Relaxed surfaces of HfTi5C4 (C2/m)

Miller indices refer to the conventional cell with roughly a = 13.5 Å, b = 3.1 Å, c = 6.2 Å, beta = 104.8°. A slab's termination, or an adsorbate's site, needn't be the most stable one. Unless it was free, the lattice is the bulk crystal's, which may come from another functional.

A (11-2) slab (20 C, 5 Hf and 25 Ti atoms), relaxed in r2SCAN:
50
Lattice="6.9117 0 0 2.9578 8.3147 0 0 0 24.024" pbc="T T F"
C 4.779 0.764 7.539
C 7.634 2.192 7.472
C 2.227 6.18 7.508
Hf 6.906 0.016 7.622
C 5.092 7.561 7.642
Ti 5.615 2.701 7.691
Ti 7.142 7.068 7.674
Ti 2.741 1.295 7.76
Ti 8.401 4.201 7.768
Ti 4.231 5.687 7.766
Ti 4.874 0.787 9.725
C 8.354 4.262 9.748
Hf 7.617 2.088 9.83
C 5.493 2.863 9.769
Ti 6.298 4.813 9.842
Ti 9.109 6.297 9.837
Ti 4.971 7.696 9.793
C 9.84 8.285 9.82
C 2.835 1.338 9.87
Ti 3.459 3.376 9.899
Ti 5.58 2.914 11.914
C 9.062 6.357 11.949
Ti 6.852 0.056 12.012
Ti 2.734 1.49 11.975
Hf 8.331 4.213 12.012
C 6.198 4.983 11.956
Ti 7.015 6.937 12.049
C 7.599 2.07 12.075
C 3.552 3.443 12.068
Ti 4.17 5.513 12.11
Ti 6.291 5.05 14.125
C 6.821 0.142 14.204
Ti 4.778 0.731 14.231
Ti 7.552 2.129 14.187
Ti 3.452 3.614 14.182
Hf 9.044 6.339 14.194
C 6.915 7.088 14.154
C 8.307 4.164 14.276
C 4.257 5.563 14.255
Ti 4.876 7.64 14.299
Ti 5.519 2.74 16.258
Ti 8.26 4.226 16.257
Ti 4.134 5.725 16.333
Ti 7.009 7.132 16.264
Hf 6.797 0.095 16.402
C 4.657 0.865 16.382
Ti 2.608 1.358 16.35
C 7.522 2.247 16.516
C 4.971 7.663 16.485
C 9.027 6.234 16.552

A (110) slab (16 C, 4 Hf and 20 Ti atoms), relaxed in r2SCAN:
40
Lattice="6.2173 0 0 -1.7108 6.6966 0 0 0 27.1617" pbc="T T F"
Ti 4.578 1.766 8.223
Ti 1.481 1.822 8.297
C 4.523 3.679 8.608
Hf 4.461 5.867 8.954
Ti 1.368 5.998 9.205
C -0.056 1.411 9.518
C 3.026 1.353 9.546
Ti 3.08 3.41 10.097
Ti -0.241 3.477 10.085
C 2.864 5.544 10.473
C -0.137 5.584 10.466
Ti 1.434 0.98 10.988
Ti 4.666 0.999 11.001
C 4.516 3.047 11.594
Ti 1.391 5.224 12.096
Hf 4.49 5.24 12.061
C 0.004 0.726 12.604
Ti -0.244 2.757 13.068
Ti 3.077 2.77 13.115
C 2.866 4.832 13.576
C -0.07 4.899 13.586
Ti 1.43 0.265 14.047
Ti 4.751 0.278 14.094
C 4.503 2.309 14.558
Ti 1.405 4.508 15.065
Hf 4.523 4.492 15.101
C 4.497 6.685 15.567
Ti -0.16 2.036 16.16
Ti 3.073 2.056 16.174
C 2.933 4.148 16.695
C -0.068 4.188 16.689
Ti -0.284 6.322 17.065
Ti 3.036 6.255 17.077
C 4.562 1.625 17.643
C 1.481 1.682 17.615
Ti 1.428 3.734 17.957
Hf 4.552 3.865 18.207
C 4.49 6.053 18.554
Ti 3.026 1.213 18.865
Ti -0.072 1.27 18.939
